Relaxed surfaces of Te3Sr4BiLi (Pnma)

Miller indices refer to the conventional cell with roughly a = 8.3 Å, b = 15.9 Å, c = 9.5 Å. A slab's termination, or an adsorbate's site, needn't be the most stable one. Unless it was free, the lattice is the bulk crystal's, which may come from another functional.

A (100) slab (8 Bi, 8 Li, 32 Sr and 24 Te atoms), relaxed in r2SCAN+rVV10:
72
Lattice="9.4767 0 0 0 15.9348 0 0 0 35.9614" pbc="T T F"
Li 1.189 3.984 7.737
Bi 3.525 3.984 9.123
Te 8.372 3.984 9.138
Sr 5.952 1.98 10.372
Sr 5.952 5.987 10.372
Sr 1.153 1.971 10.633
Sr 1.153 5.996 10.633
Te 8.273 7.978 11.735
Te 8.273 15.924 11.735
Te 3.573 0.026 11.838
Te 3.573 7.941 11.838
Li 3.539 3.984 11.873
Te 5.919 3.984 13.15
Sr 5.951 9.728 13.154
Sr 5.951 14.174 13.154
Bi 1.198 3.984 13.339
Sr 1.161 9.718 13.296
Sr 1.161 14.184 13.296
Bi 8.285 11.951 14.299
Te 3.562 11.951 14.427
Sr 8.247 1.91 14.458
Sr 8.247 6.057 14.458
Sr 3.614 1.902 14.64
Sr 3.614 6.066 14.64
Li 5.938 11.951 15.783
Te 5.935 8.004 15.936
Te 5.935 15.898 15.936
Te 1.181 0.087 15.991
Li 1.208 3.984 16.038
Te 1.181 7.88 15.991
Sr 8.35 9.9 17.157
Sr 8.35 14.002 17.157
Te 8.283 3.984 17.277
Sr 3.506 9.867 17.34
Sr 3.506 14.035 17.34
Bi 3.579 3.984 17.421
Bi 5.897 11.951 18.54
Sr 5.971 1.9 18.622
Sr 5.971 6.067 18.622
Te 1.193 11.951 18.684
Sr 1.127 1.933 18.804
Sr 1.127 6.035 18.804
Li 8.268 11.951 19.923
Te 3.542 0.037 20.026
Te 3.542 7.931 20.026
Te 8.296 8.054 19.971
Te 8.296 15.848 19.971
Li 3.538 3.984 20.178
Sr 5.863 9.869 21.321
Sr 5.863 14.033 21.321
Te 5.915 3.984 21.534
Sr 1.23 9.877 21.503
Sr 1.23 14.025 21.503
Bi 1.192 3.984 21.662
Bi 8.278 11.951 22.622
Sr 8.316 1.751 22.666
Sr 8.316 6.217 22.666
Sr 3.525 1.76 22.807
Sr 3.525 6.207 22.807
Te 3.558 11.951 22.811
Te 5.904 7.993 24.124
Li 5.938 11.951 24.088
Te 5.904 15.909 24.124
Te 1.204 0.01 24.226
Te 1.204 7.957 24.226
Sr 8.324 9.938 25.328
Sr 8.324 13.964 25.328
Sr 3.524 9.948 25.59
Sr 3.524 13.954 25.59
Te 1.105 11.951 26.824
Bi 5.952 11.951 26.838
Li 8.288 11.951 28.225

A (110) slab (8 Bi, 8 Li, 32 Sr and 24 Te atoms), relaxed in r2SCAN+rVV10 with the first 30 atoms held:
72
Lattice="9.4767 0 0 0 17.9443 0 0 0 30.4428" pbc="T T F"
Te 5.928 7.687 12.704
Bi 1.171 7.625 12.823
Sr 8.247 5.199 12.955
Sr 3.61 5.134 13.118
Te 5.926 2.804 13.335
Te 1.188 2.887 13.444
Te 3.551 11.749 13.387
Te 8.289 11.886 13.392
Sr 8.349 0.557 13.661
Sr 3.508 0.492 13.824
Bi 5.91 16.011 13.956
Te 1.189 15.948 14.076
Sr 8.247 8.917 14.88
Sr 3.61 8.822 15.027
Li 8.279 15.37 15.192
Li 1.197 6.368 15.251
Sr 5.866 12.917 15.416
Sr 1.23 12.822 15.563
Te 8.287 5.79 16.367
Bi 3.567 5.728 16.487
Sr 5.968 3.302 16.619
Sr 1.128 3.237 16.781
Te 8.289 0.907 16.999
Te 3.551 0.99 17.108
Te 1.188 9.852 17.051
Te 5.926 9.989 17.056
Sr 5.866 16.604 17.325
Sr 1.23 16.539 17.487
Bi 8.305 14.114 17.619
Te 3.549 14.051 17.739
Sr 3.881 12.435 8.096
Li 0.907 10.562 8.199
Sr 1.177 16.561 8.728
Bi 3.455 9.446 9.026
Te 8.264 9.411 9.172
Sr 5.951 7.064 9.399
Sr 1.082 7.001 9.539
Te 1.239 13.498 9.529
Te 8.233 4.708 9.634
Te 3.567 4.744 9.731
Te 5.972 13.883 9.782
Li 5.922 16.664 10.012
Sr 5.922 2.407 10.127
Bi 8.322 0.067 10.213
Sr 1.156 2.513 10.25
Te 3.513 0.012 10.351
Sr 6.038 10.815 11.198
Sr 1.089 10.668 11.428
Li 3.535 8.31 11.583
Sr 8.328 14.848 11.784
Sr 3.579 14.731 11.951
Sr 5.898 7.007 18.492
Sr 1.149 6.89 18.659
Li 5.941 13.429 18.86
Sr 8.388 11.07 19.015
Sr 3.439 10.924 19.245
Te 5.964 3.782 20.092
Sr 8.321 1.281 20.193
Bi 1.155 3.727 20.23
Sr 3.555 1.387 20.315
Li 3.555 5.075 20.431
Te 3.505 7.855 20.661
Te 5.909 16.995 20.712
Te 1.244 17.031 20.809
Te 8.237 8.24 20.913
Sr 8.395 14.737 20.904
Sr 3.526 14.675 21.044
Te 1.213 12.327 21.271
Bi 6.021 12.292 21.416
Sr 8.299 5.177 21.715
Li 8.57 11.176 22.243
Sr 5.596 9.303 22.347

A (101) slab (8 Bi, 8 Li, 32 Sr and 24 Te atoms), relaxed in r2SCAN+rVV10:
72
Lattice="12.5653 0 0 0 15.9348 0 0 0 28.2423" pbc="T T F"
Te 0.65 11.951 7.81
Sr 3.126 9.758 8.349
Sr 3.126 14.144 8.349
Li 6.295 11.951 8.586
Te 5.873 8.116 8.652
Te 5.873 15.787 8.652
Sr 8.369 1.865 9.326
Sr 8.369 6.102 9.326
Bi 10.941 3.984 9.533
Te 8.731 11.951 9.488
Sr 11.291 9.955 9.863
Sr 11.291 13.948 9.863
Te 1.371 8.001 10.257
Li 1.5 11.951 10.321
Te 1.371 15.901 10.257
Bi 4.228 11.951 10.617
Sr 4.131 1.68 10.779
Sr 4.131 6.287 10.779
Bi 6.588 3.984 11.226
Sr 6.818 9.881 11.361
Sr 6.818 14.021 11.361
Li 9.337 3.984 11.747
Te 9.449 0.033 11.792
Te 9.449 7.934 11.792
Sr 12.142 1.993 12.051
Sr 12.142 5.974 12.051
Bi 12.257 11.951 12.371
Te 2.28 3.984 12.676
Sr 2.397 9.853 12.853
Sr 2.397 14.049 12.853
Li 4.864 3.984 13.311
Te 4.998 7.989 13.465
Te 4.998 15.913 13.465
Sr 7.631 1.902 13.947
Sr 7.631 6.065 13.947
Te 7.651 11.951 13.982
Te 10.333 3.984 14.26
Sr 10.353 9.87 14.295
Sr 10.353 14.033 14.295
Te 0.42 0.022 14.777
Te 0.42 7.946 14.777
Li 0.554 11.951 14.931
Sr 3.021 1.886 15.389
Sr 3.021 6.082 15.389
Te 3.138 11.951 15.566
Bi 5.727 3.984 15.872
Sr 5.841 9.961 16.191
Sr 5.841 13.941 16.191
Te 8.534 8.001 16.451
Li 8.646 11.951 16.495
Te 8.534 15.902 16.451
Sr 11.166 1.914 16.882
Sr 11.166 6.053 16.882
Bi 11.395 11.951 17.016
Sr 1.287 9.647 17.463
Sr 1.287 14.255 17.463
Bi 1.19 3.984 17.626
Li 3.918 3.984 17.922
Te 4.047 0.033 17.985
Te 4.047 7.934 17.985
Sr 6.692 1.987 18.38
Sr 6.692 5.98 18.38
Bi 7.042 11.951 18.709
Te 9.253 3.984 18.754
Sr 9.614 9.832 18.917
Sr 9.614 14.07 18.917
Te 12.11 0.148 19.591
Te 12.11 7.819 19.591
Li 11.689 3.984 19.657
Sr 2.292 1.791 19.893
Sr 2.292 6.177 19.893
Te 4.768 3.984 20.432
